Relaxed point defects in TaLiCu2O4 (C2/c)

Each is one defect in a periodic cell, named by the atoms that it adds and removes. Nearby atoms may have rearranged, and its site needn't be the most stable one. Unless it was free, the lattice is the bulk crystal's, which may come from another functional.

One Li vacancy (Cu40Li19O80Ta20, charge -1), loosely relaxed in r2SCAN:
159
Lattice="10.5508 6.16 5.056 -1.581 12.32 4.9892 -9.228 -3.08 9.9449" pbc="T T T"
Ta -0.395 1.036 1.248
O 0.072 0.671 3.173
O 6.148 3.741 3.207
O 0.077 6.823 3.171
O 0.139 3.902 3.423
Li -1.187 2.327 3.729
Ta -1.181 5.162 3.687
Li -1.186 8.476 3.734
Cu 1.898 3.777 3.769
Li 4.891 5.396 3.779
Cu 1.813 6.876 3.775
O -2.49 3.897 4.169
O 3.576 6.978 4.208
O -2.453 0.655 4.317
O 3.645 3.742 4.345
O -0.728 5.504 5.655
O 5.327 8.574 5.696
O -0.73 11.644 5.673
O -0.674 2.241 5.814
O 5.393 5.331 5.842
O -0.674 8.415 5.796
Cu -4.982 -0.718 6.201
Ta -1.975 0.96 6.231
Cu 1.092 2.359 6.235
Li -1.972 3.844 6.221
Ta -1.961 7.115 6.219
Cu 1.084 8.519 6.236
Li -1.98 9.996 6.238
Ta 4.094 4.046 6.274
Cu 1.014 5.437 6.26
Cu 7.162 5.443 6.269
Li 4.08 6.919 6.269
Cu 7.052 8.497 6.334
Ta 4.076 10.206 6.27
Cu 1.008 11.605 6.281
O -3.274 2.247 6.671
O 2.783 5.322 6.699
O -3.273 8.393 6.667
O 2.776 11.488 6.708
O -3.243 5.488 6.811
O 8.788 8.344 6.777
O 2.822 8.571 6.845
O -3.229 11.64 6.804
O -1.507 0.661 8.16
O 4.563 3.747 8.194
O -1.506 6.815 8.16
O 4.555 9.905 8.189
O -1.465 3.906 8.293
O 4.593 6.989 8.331
O -1.463 10.066 8.299
O 4.603 13.138 8.335
Cu -5.766 0.724 8.701
Li -2.764 2.315 8.73
Cu -5.831 3.796 8.737
Cu 0.3 3.796 8.724
Ta -2.765 5.192 8.724
Cu -5.768 6.871 8.693
Li -2.762 8.476 8.726
Cu 0.297 9.952 8.737
Ta -2.764 11.355 8.71
Li 3.295 5.397 8.764
Cu 0.233 6.874 8.766
Cu 6.359 6.876 8.758
Ta 3.293 8.274 8.772
Cu 6.299 9.961 8.793
Li 3.293 11.55 8.774
Cu 0.233 13.043 8.764
Cu 6.368 13.027 8.758
Ta 3.308 14.424 8.771
Cu 6.305 16.114 8.801
O -4.065 3.906 9.166
O 1.996 6.986 9.203
O -4.062 10.069 9.161
O 1.999 13.149 9.2
O 8.062 16.226 9.236
O -4.022 0.664 9.306
O 2.04 3.743 9.333
O -4.027 6.822 9.301
O 2.037 9.895 9.339
O 8.1 12.983 9.373
O -8.321 2.504 10.608
O -8.261 -0.893 10.717
O -2.302 5.492 10.656
O 3.773 8.572 10.688
O -2.298 11.657 10.651
O 3.774 14.73 10.694
O -2.25 2.25 10.79
O 3.806 5.333 10.823
O -2.249 8.402 10.794
O 3.803 11.478 10.832
Cu -6.526 -0.744 11.169
Ta -3.545 0.964 11.229
Cu -6.607 2.387 11.237
Cu -0.489 2.363 11.228
Li -3.557 3.839 11.226
Cu -6.571 5.45 11.191
Ta -3.557 7.126 11.221
Cu -6.62 8.524 11.229
Cu -0.483 8.516 11.24
Li -3.551 10.002 11.217
Ta 2.508 4.045 11.264
Cu -0.56 5.445 11.264
Li 2.503 6.928 11.276
Cu 5.512 8.521 11.298
Ta 2.491 10.196 11.282
Cu -0.559 11.603 11.26
Cu 5.567 11.59 11.259
Li 2.511 13.074 11.261
Cu 5.516 14.675 11.297
O -4.846 2.243 11.667
O 1.206 5.326 11.682
O -4.855 8.411 11.654
O 1.202 11.497 11.7
O -4.825 5.49 11.792
O 1.26 8.585 11.845
O -4.822 11.648 11.801
O 1.254 14.733 11.831
O 2.983 3.743 13.178
O -3.112 6.825 13.151
O 2.985 9.906 13.18
O -3.05 3.914 13.289
O -9.118 7.003 13.262
O 3.023 6.984 13.33
O -3.048 10.065 13.282
O 3.019 13.151 13.321
Cu -1.284 3.805 13.722
Ta -4.362 5.189 13.715
Cu -7.358 6.879 13.684
Cu -1.363 6.857 13.722
Li -4.357 8.478 13.718
Cu -7.412 9.962 13.726
Cu -1.284 9.956 13.714
Ta -4.344 11.352 13.718
Li 1.72 5.407 13.771
Ta 1.708 8.243 13.811
Li 1.717 11.552 13.764
Cu -1.346 13.037 13.754
Ta 1.719 14.432 13.757
Cu 4.726 16.123 13.786
O 0.394 6.978 14.075
O -5.647 10.071 14.156
O 0.416 13.155 14.187
O 0.457 3.754 14.324
O -5.618 6.823 14.289
O 0.451 9.902 14.326
O -3.87 11.651 15.642
O 2.191 14.737 15.676
O -3.852 8.406 15.774
O 2.216 11.523 15.821
Cu -2.093 8.548 16.214
Li -5.138 9.997 16.217
Cu -2.126 11.613 16.249
Ta 0.928 10.206 16.25
Li 0.924 13.094 16.256
O -0.364 11.519 16.675
O -0.377 8.662 16.836
O -6.378 11.65 16.79
O -0.332 14.743 16.825
Ta 0.128 14.44 18.764
